Relaxed structures: amorphous As22Sb21Te34Se23

A learned potential made each cell by melting and quenching, and DFT then relaxed it at 0 K.

A cell of the glass, with its volume free (As21Sb21Se23Te34), relaxed in r2SCAN+rVV10:
99
Lattice="14.6255 0 0 0 14.6255 0 0 0 14.6255" pbc="T T T"
Sb 0.21 11.384 0.047
As 11.171 2.7 0.058
As 7.859 1.526 0.497
Se 12.68 4.553 0.512
Se 8.551 4.951 0.478
Se 3.058 14.046 0.533
As 0.708 13.923 0.932
Te 11.893 7.979 1.046
Se 1.204 2.589 1.1
Sb 7.215 7.075 1.26
Sb 2.677 4.688 1.552
Sb 3.583 8.766 1.587
As 8.178 12.7 1.689
As 12.207 12.737 1.829
Se 6.658 14.557 1.847
Se 5.749 10.351 1.944
Te 0.757 6.745 1.998
Sb 10.008 9.79 2.039
As 8.341 3.31 2.254
Te 10.185 14.248 2.497
Sb 2.738 11.921 2.812
Sb 13.749 4.261 3.01
Te 5.909 3.77 3.14
Se 4.61 7.006 3.15
Te 14.063 9.616 3.342
Se 0.734 13.518 3.322
As 11.837 11.046 3.624
Te 8.775 7.693 3.712
Se 12.139 2.092 3.831
As 4.889 13.063 4.056
Te 2.448 4.057 4.39
Sb 6.538 9.489 4.418
Te 12 5.922 4.544
Te 3.878 0.809 4.583
Se 8.283 11.438 4.641
Sb 2.42 6.897 4.692
Sb 10.252 3.65 4.892
Se 2.445 10.34 4.939
Te 8.16 1.064 5.183
Sb 6.202 2.993 5.862
As 13.437 8.988 5.901
Te 11.715 13.913 5.992
Te 4.444 11.615 6.175
Te 1.881 0.095 6.332
Se 7.681 5.165 6.394
Sb 13.119 1.565 6.745
Se 0.258 7.255 6.84
Te 4.243 7.017 7.044
Te 14.445 11.151 7.02
Sb 8.929 11.469 7.285
Se 7.168 9.522 7.474
Se 10.944 9.652 7.5
Te 6.59 13.557 7.64
Te 10.897 3.144 7.822
Te 8.727 1.18 8.136
Sb 2.161 8.633 8.086
Te 2.8 3.965 8.282
As 3.389 0.342 8.505
As 11.401 13.256 8.525
As 7.902 4.918 8.812
As 12.456 10.997 8.776
Te 9.679 6.838 9.046
Te 13.63 0.01 9.221
As 1.655 1.831 9.503
Te 2.904 12.583 9.497
As 7.741 8.609 9.643
As 5.938 6.137 9.804
Se 5.716 2.459 9.902
Sb 5.927 12.035 10.04
As 12.819 7.845 10.126
Te 13.88 3.994 10.218
Se 1.893 7.118 10.193
As 4.303 4.321 10.405
Te 8.715 10.902 10.529
Te 4.717 9.387 10.617
Te 9.047 0.303 10.97
Sb 11.72 1.85 11.02
As 0.322 8.565 11.275
As 12.674 5.832 11.571
Se 11.62 9.1 11.829
Sb 7.373 2.977 11.865
Se 6.913 5.672 11.929
Te 2.485 1.861 12.008
Te 14.455 12.714 12.237
Te 5.794 13.745 12.275
Sb 2.801 13.406 12.432
Se 10.46 3.652 12.613
Se 1.692 5.482 13.048
As 14.404 6.925 13.129
Te 2.529 10.516 13.136
Sb 0.198 3.266 13.327
Sb 10.456 7.216 13.343
Sb 5.456 9.887 13.288
Te 12.69 0.751 13.525
Te 8.819 12.95 13.726
Te 5.618 2.352 14.032
Se 4.623 7.542 14.098
Se 8.357 8.69 14.079
Te 11.152 11.555 14.256

A cell of the glass, with its volume free (As23Sb21Se23Te34), relaxed in r2SCAN+rVV10:
101
Lattice="14.8607 0 0 0 14.8607 0 0 0 14.8607" pbc="T T T"
As 8.813 5.843 0.02
Te 5.969 10.891 0.218
Te 7.261 14.333 0.198
As 8.779 8.33 0.308
Se 11.64 10.756 0.558
Se 1.839 6.317 0.679
As 11.231 8.366 0.652
Sb 4.189 8.786 0.938
Te 11.223 5.145 0.956
Te 14.197 13.395 1.092
Te 1.39 2.603 1.168
Se 3.183 13.464 1.846
Sb 1.338 11.657 2.134
Te 8.32 2.597 2.17
Se 5.825 7.247 2.348
Te 7.733 10.993 2.346
Te 10.211 13.685 2.473
Se 12.967 1.979 2.561
Sb 0.455 5.234 2.639
As 11.897 11.593 2.813
Sb 0.25 0.542 2.875
Se 0.165 8.005 3.096
Te 5.91 3.541 3.185
As 10.246 4.158 3.244
Sb 11.333 7.818 3.273
Te 6.322 14.483 3.818
As 11.46 0.708 3.921
Te 8.99 6.336 4.029
Se 4.213 10.255 4.032
Sb 6.529 9.036 4.057
As 4.533 1.508 4.21
Se 10.437 10.114 4.166
Se 2.35 4.809 4.354
Sb 2.887 7.419 4.604
Se 13.091 14.069 4.857
Te 1.042 11.928 4.978
Sb 13.963 8.147 5.445
Sb 5.332 12.328 5.451
Te 13.01 5.47 5.741
As 8.412 1.058 5.853
Te 2.895 13.729 5.853
Te 0.942 2.323 6.108
Te 5.004 6.631 6.419
Se 9.962 12.849 6.406
Te 10.447 2.649 6.489
As 6.924 2.972 6.547
Se 4.741 1.977 6.597
Se 1.398 7.964 6.683
As 11.967 14.11 7.041
As 0.241 4.669 7.239
Se 7.712 10.1 7.175
Sb 10.674 10.685 7.746
Sb 8.024 7.533 7.913
Te 0.245 0.545 8.111
Te 3.942 10.694 8.142
Te 13.238 12.063 8.066
As 8.365 0.158 8.197
Te 6.057 13.751 8.304
Sb 3.901 7.876 8.709
As 7.251 2.279 8.925
Te 9.536 3.55 9.034
Se 13.859 3.816 9.08
Te 2.81 3.949 9.084
Sb 11.868 5.925 9.196
Sb 6.637 11.119 9.368
As 14.041 7.552 9.525
Se 9.968 7.929 9.578
Te 6.339 7.713 10.143
Te 9.662 11.506 10.252
Sb 11.232 13.949 10.274
Sb 1.083 2.04 10.4
As 0.805 11.229 10.353
Se 12.703 9.191 10.661
As 2.408 5.82 10.971
Se 2.878 0.034 11.167
Te 5.149 3.678 11.244
Te 3.234 10.814 11.228
Se 12.437 1.763 11.263
As 14.793 6.034 11.384
Te 0.128 13.587 11.51
Se 9.09 0.019 11.593
Sb 10.045 2.583 12.133
Te 11.611 5.474 12.111
As 14.294 10.171 12.171
Se 12.529 12.831 12.236
As 9.102 6.317 12.389
As 2.878 3.937 12.579
Se 9.209 8.682 12.782
Sb 6.055 0.804 12.865
Te 0.487 7.979 13.107
As 2.211 0.176 13.493
Te 7.019 3.41 13.464
Te 5.054 7.24 13.564
Sb 13.123 1.139 13.723
Te 2.294 10.847 13.946
Sb 9.894 14.057 14.126
Te 14.418 3.643 14.189
As 3.624 13.107 14.333
Se 4.094 1.404 14.48
As 10.694 1.715 14.672
Sb 3.997 4.962 14.83

A cell of the glass, with its volume free (As21Sb21Se23Te34), relaxed in r2SCAN+rVV10:
99
Lattice="14.6786 0 0 0 14.6786 0 0 0 14.6786" pbc="T T T"
Te 3.776 10.487 0.041
As 12.709 10.533 0.069
Se 12.003 7.016 0.655
Se 0.292 10.874 0.834
Sb 6.348 8.495 0.911
Se 5.868 13.519 0.96
Sb 9.58 13.508 0.989
Te 1.793 6.734 1.063
As 8.317 6.642 1.471
As 13.53 3.668 1.639
Sb 6.921 1.598 1.827
As 1.161 2.744 1.883
Te 12.182 13.332 2.009
Te 9.543 10.185 2.067
Sb 3.14 14.129 2.103
As 9.87 3.787 2.8
Te 4.028 7.02 2.796
Te 6.389 11.927 2.969
Te 0.558 0.559 3.143
Te 4.386 1.762 3.262
Se 7.537 3.765 3.318
As 14.111 5.402 3.368
As 8.8 8.087 3.444
Sb 2.383 9.258 3.585
Sb 12.066 10.962 3.591
Te 8.592 14.621 3.635
Se 1.565 4.242 3.909
As 11.06 7.253 3.886
Te 10.692 1.692 4.238
As 4.383 12.37 4.674
As 10.308 5.119 4.879
Te 0.129 11.889 4.868
Te 12.757 4.326 5.428
Te 0.754 7.882 5.423
Se 4.166 10.077 5.38
Te 10.653 12.42 5.534
As 1.029 2.562 5.835
Se 5.315 4.298 5.881
Te 3.145 0.866 6.012
Sb 3.252 6.047 6.044
Sb 6.749 7.335 6.083
Te 11.589 8.489 6.208
Te 7.562 10.119 6.215
Se 5.513 13.26 6.634
Sb 13.49 14.032 6.764
Sb 14.373 10.19 7.118
As 10.013 10.392 7.179
Se 7.028 1.906 7.529
Te 1.629 4.361 7.713
Te 8.63 6.149 7.806
Sb 4.596 2.884 7.918
Sb 10.053 2.448 7.993
Te 4.654 7.626 7.971
Te 1.248 0.339 8.092
Se 2.055 10.753 8.118
Te 12.809 2.001 8.294
Sb 5.207 11.317 8.502
Se 13.161 12.268 8.625
Te 9.672 14.362 8.597
As 7.067 0.013 8.984
Te 13.651 6.902 9.112
Te 8.864 8.345 9.48
Sb 1.247 12.417 9.893
Se 7.314 11.663 10.024
Te 5.912 4.73 10.247
Se 3.921 12.928 10.274
Se 9.875 3.413 10.43
Se 2.595 6.128 10.375
Sb 11.143 6.584 10.769
Te 3.06 1.902 10.972
Se 4.663 9.278 11.053
Te 13.23 0.573 11.178
As 14.488 3.914 11.234
As 0.35 6.339 11.277
Se 7.102 0.688 11.383
Sb 10.374 0.455 11.778
Sb 7.015 7.54 11.766
Te 0.77 10.143 11.78
As 3.732 4.357 11.871
Sb 7.615 3.197 12.03
Se 11.556 8.842 12.026
Sb 5.641 11.431 12.172
As 12.598 11.863 12.59
Te 12.357 4.487 12.699
Se 10.257 12.636 12.744
Se 9.078 6.054 12.91
Sb 4.467 0.607 13.104
Sb 3.082 8.233 13.151
Se 1.068 3.556 13.291
Te 7.879 9.824 13.335
As 13.27 8.372 13.629
Te 13.878 13.897 13.572
As 1.5 11.834 13.657
Se 5.24 6.752 13.963
Te 5.268 3.095 14.168
As 14.292 5.164 14.496
Se 2.277 0.459 14.571
Te 9.983 1.438 14.612
As 9.806 7.801 14.554

A cell of the glass, with its volume free (As23Sb21Se23Te34), relaxed in r2SCAN+rVV10:
101
Lattice="14.7466 0 0 0 14.7466 0 0 0 14.7466" pbc="T T T"
Te 13.869 4.934 0.024
Se 13.324 11.208 0.27
Te 6.487 5.743 0.479
As 1.024 10.739 0.575
Se 1.786 2.616 0.721
Te 0.62 8.124 0.832
As 3.435 7.874 0.863
As 13.91 13.523 0.861
As 12.914 2.589 1.024
As 2.713 4.849 1.014
Se 10.703 3.501 1.367
Te 10.996 7.871 1.574
Se 3.713 10.073 1.649
Te 9.945 11.684 1.82
Se 6.967 8.897 1.932
Se 12.057 14.473 1.887
Te 6.042 13.391 2.274
Sb 5.077 1.883 2.397
Sb 8.664 14.487 2.423
Se 4.436 4.479 2.658
Se 7.617 2.354 2.787
Sb 1.284 2.817 3.282
Sb 8.852 6.84 3.276
Se 13.45 2.791 3.411
Se 1.835 0.285 3.53
As 0.549 8.442 3.527
Sb 7.933 10.702 3.52
Se 0.216 11.935 3.516
Te 3.175 8.749 4.099
Sb 12.903 10.457 4.157
Se 10.706 5.269 4.49
Te 0.061 6.1 4.498
As 9.509 8.957 4.837
Sb 13.42 14.256 4.774
Se 3.975 12.775 5.121
Se 11.492 12.438 5.222
Te 6.694 5.594 5.358
Se 7.301 14.102 5.425
Te 12.369 6.922 5.536
As 10.344 1.675 5.606
Te 5.219 1.98 5.595
Sb 2.895 0.301 5.933
As 5.782 9.712 5.921
Sb 1.578 11.222 5.869
Te 3.116 3.72 6.264
Se 14.084 9.65 6.433
Se 2.758 7.459 6.582
Se 12.386 1.126 6.685
As 7.947 8.737 6.748
As 8.986 14.725 6.865
Sb 8.864 5.456 7.064
Te 0.262 13.439 7.141
Sb 5.464 12.097 7.224
Te 9.053 2.576 7.748
As 4.484 8.597 7.762
As 9.014 10.709 7.806
Sb 4.848 5.351 7.948
Sb 12.605 11.541 7.973
Te 14.54 4.811 8.381
Te 11.004 9.121 8.376
Te 3.204 10.766 8.54
Se 3.477 14.32 8.929
Te 5.787 2.927 9.198
As 14.304 7.322 9.231
As 12.342 3.65 9.32
Sb 2.401 1.955 9.593
Te 7.61 6.335 9.592
Te 14.488 0.853 9.765
Te 11.003 13.381 9.768
Te 7.391 10.497 9.882
As 1.955 7.771 9.954
Te 14.287 10.93 10.252
Te 3.077 5.46 10.353
Te 11.209 5.715 10.492
As 4.429 13.161 10.807
Te 6.574 14.683 11.095
As 13.714 2.899 11.241
As 6.856 4.341 11.159
As 13.571 6.369 11.379
Sb 8.34 12.474 11.645
Te 8.876 2.73 11.726
Te 10.308 9.396 11.873
Sb 12.242 12.011 11.891
Se 3.05 1.711 12.081
As 2.593 14.1 12.231
As 1.619 7.976 12.444
Te 11.912 1.547 12.691
Te 1.874 10.574 12.784
Te 12.594 8.223 13.009
Te 13.944 14.389 13.024
Te 7.999 7.014 13.238
As 3.963 7.767 13.187
Te 6.485 11.071 13.348
Sb 4.296 5.104 13.485
Sb 6 14.015 14.248
Se 5.491 2.056 14.396
Se 3.339 13.619 14.43
Sb 11.178 5.668 14.455
Se 8.921 0.162 14.555
Sb 8.086 2.71 14.696
Sb 8.768 9.427 14.7

A cell of the glass, with its volume free (As21Sb21Se23Te34), relaxed in r2SCAN+rVV10:
99
Lattice="14.6569 0 0 0 14.6569 0 0 0 14.6569" pbc="T T T"
As 13.255 4.291 0.01
Sb 6.864 1.495 0.651
Sb 6.542 8.354 0.736
Te 0.844 9.744 0.675
As 11.294 2.972 0.798
Te 12.102 8.455 0.845
As 12.176 14.284 0.779
Te 4.736 14.325 1.242
Sb 1.992 5.353 1.393
Se 10.237 6.899 1.667
Sb 1.236 12.988 1.743
As 13.013 1.645 2.05
Te 2.51 8.112 2.191
Te 13.972 5.121 2.363
Se 8.575 10.26 2.351
Te 9.087 14.442 2.366
Te 5.434 11.348 2.903
Te 13.466 12.239 3.011
Te 6.443 7.055 3.175
Te 1.208 0.769 3.304
As 4.013 2.15 3.348
Se 6.477 2.527 3.328
Te 9.496 3.894 3.565
Sb 9.969 11.979 3.806
Te 3.079 4.585 3.912
As 11.878 1.133 4.21
Te 2.967 11.466 4.189
Sb 14.14 9.187 4.387
Sb 7.066 9.564 4.401
Sb 7.122 14.528 4.41
Te 11.282 9.058 4.853
As 13.63 14.065 4.929
As 11.344 5.033 5.059
Se 14.493 6.783 5.415
Se 4.174 1.268 5.631
Sb 2.325 14.024 5.597
Te 13.085 3.032 5.663
Se 8.27 12.233 5.71
Sb 7.839 3.732 5.847
Se 8.749 1.177 6.165
Te 4.947 6.163 6.334
Se 11.749 13.148 6.277
Se 0.224 10.591 6.434
Se 4.827 9.793 6.821
Se 9.902 4.922 6.99
As 1.317 7.022 7.282
Se 1.369 4.605 7.504
Te 11.363 8.915 7.597
Te 0.693 1.176 7.759
Se 7.918 8.271 7.811
Sb 12.724 11.353 7.918
As 11.576 2.246 8.113
As 5.582 7.95 8.184
Sb 3.829 4.461 8.344
Te 4.087 13.215 8.251
Sb 7.972 14.376 8.346
Se 12.52 5.836 8.492
As 3.315 10.701 8.521
As 13.1 0.367 8.77
Se 7.376 4.591 9.014
As 14.323 7.301 9.185
Te 5.949 1.31 9.396
Sb 8.849 6.671 9.699
As 12.685 3.782 9.782
Te 8.784 11.424 9.913
As 11.107 12.574 9.877
Te 9.886 0.964 10.11
Te 0.025 11.262 10.079
Sb 1.756 14.223 10.052
Te 3.321 6.519 10.294
Se 4.637 10.137 10.451
As 0.847 5.619 10.576
Te 2.845 2.142 10.939
Sb 7.967 2.893 10.914
Te 11.629 8.998 11.209
Sb 5.43 12.509 11.348
Te 13.74 0.32 11.448
Se 7.095 7.453 11.488
Te 10.737 4.152 11.551
As 12.48 11.441 11.648
Sb 9.085 9.861 12.34
Sb 0.433 2.753 12.373
Sb 6.033 5.198 12.45
Te 1.89 10.198 12.753
Te 2.863 12.854 12.808
Te 0.61 6.972 12.882
Se 7.244 14.563 12.972
Se 6.319 10.958 13.278
Sb 12.461 6.543 13.384
As 3.607 1.127 13.827
Se 11.284 1.234 13.787
Te 10.115 11.951 13.99
Te 4.489 6.842 14.136
Te 8.178 4.685 14.265
Se 14.221 13.521 14.308
As 8.845 7.198 14.368
Se 4.869 3.085 14.47
As 7.566 12.718 14.49
Se 1.487 2.005 14.653

A cell of the glass, with its volume free (As23Sb21Se23Te34), relaxed in r2SCAN+rVV10:
101
Lattice="14.7558 0 0 0 14.7558 0 0 0 14.7558" pbc="T T T"
As 2.594 4.33 0.272
As 10.199 9.462 0.284
Sb 10.32 12.172 0.321
Se 9.291 0.564 0.507
Te 2.162 12.784 0.553
Sb 10.941 2.574 0.842
Te 12.257 5.806 0.951
As 12.498 9.105 1.253
Te 13.109 11.754 1.251
Sb 5.66 7.445 1.364
Te 5.435 10.37 1.591
Te 3.045 2.111 1.672
Te 1.69 7.38 1.79
As 14.495 14.629 2.186
Se 7.912 7.092 2.618
Se 6.461 14.383 2.699
Se 7.144 3.168 2.977
As 3.029 13.307 3.015
Sb 8.889 0.157 3.069
Te 0.97 9.74 3.117
Se 9.48 12.222 3.087
As 0.042 3.975 3.253
Te 3.848 6.393 3.316
As 1.067 1.733 3.352
As 11.409 5.447 3.433
Se 11.508 8.84 3.448
Se 12.444 0.06 3.452
Sb 3.808 10.805 3.83
Sb 11.997 12.289 3.932
Se 12.546 3.395 3.992
Se 0.823 13.216 3.973
As 13.08 7.107 4.215
Sb 5.61 1.65 4.443
Sb 7.442 9.485 4.425
Sb 6.612 5.335 4.47
Te 6.145 12.15 5.383
Te 1.106 4.62 5.591
Te 1.986 8.39 5.859
Se 5.999 8.01 6.088
Se 4.891 3.909 6.168
Te 9.657 9.569 6.163
Se 7.432 1.041 6.275
As 14.336 1.18 6.302
Te 8.778 5.009 6.308
As 1.838 2.206 6.456
Se 12.356 6.732 6.471
Te 3.662 14.43 6.745
Sb 1.465 11.082 6.791
Te 11.047 13.66 6.778
Sb 10.717 1.785 6.896
Te 13.354 10.502 7.007
As 0.179 13.896 7.597
Sb 6.917 3.217 7.696
As 14.102 7.885 7.668
Te 4.674 11.906 7.72
Sb 7.875 7.935 7.938
Sb 8.784 12.034 7.928
Se 13.06 2.323 7.99
Te 3.258 7.256 8.14
As 1.617 2.265 8.94
As 2.127 14.588 8.903
Te 1.274 5.544 8.976
Se 6.768 10.067 9.105
Te 11.087 4.786 9.421
Se 1.538 10.828 9.366
As 13.276 13.867 9.395
Te 9.662 2.284 9.501
Se 10.544 10.954 9.504
Se 8.083 14.082 9.606
Te 5.969 6.015 9.67
Sb 13.651 11.186 9.801
Te 3.984 2.904 9.889
Te 12.704 7.787 9.909
As 9.644 6.651 10.631
As 5.021 0.669 10.854
Sb 4.977 8.537 10.976
Sb 0.582 7.427 11.291
Sb 8.936 9.836 11.319
Te 0.168 14.51 11.444
As 7.647 5.623 11.706
Se 6.733 2.148 11.931
Sb 8.876 14.195 12.019
Te 3.91 11.293 12.164
Sb 12.556 1.008 12.309
Te 11.514 13.077 12.337
As 11.21 6.823 12.557
Te 3.385 0.415 12.844
Te 1.382 3.639 12.78
Se 14.335 5.435 12.772
As 11.171 9.314 12.794
Te 3.217 7.118 12.859
Te 7.044 7.92 12.951
Te 14.66 9.746 13.137
Te 7.753 11.831 13.135
Se 10.185 3.652 13.346
As 4.466 13.091 14.077
Sb 2.52 9.62 14.152
Se 4.939 4.587 14.323
Te 6.332 2.452 14.432
As 9.924 5.809 14.455
Se 13.225 1.632 14.748
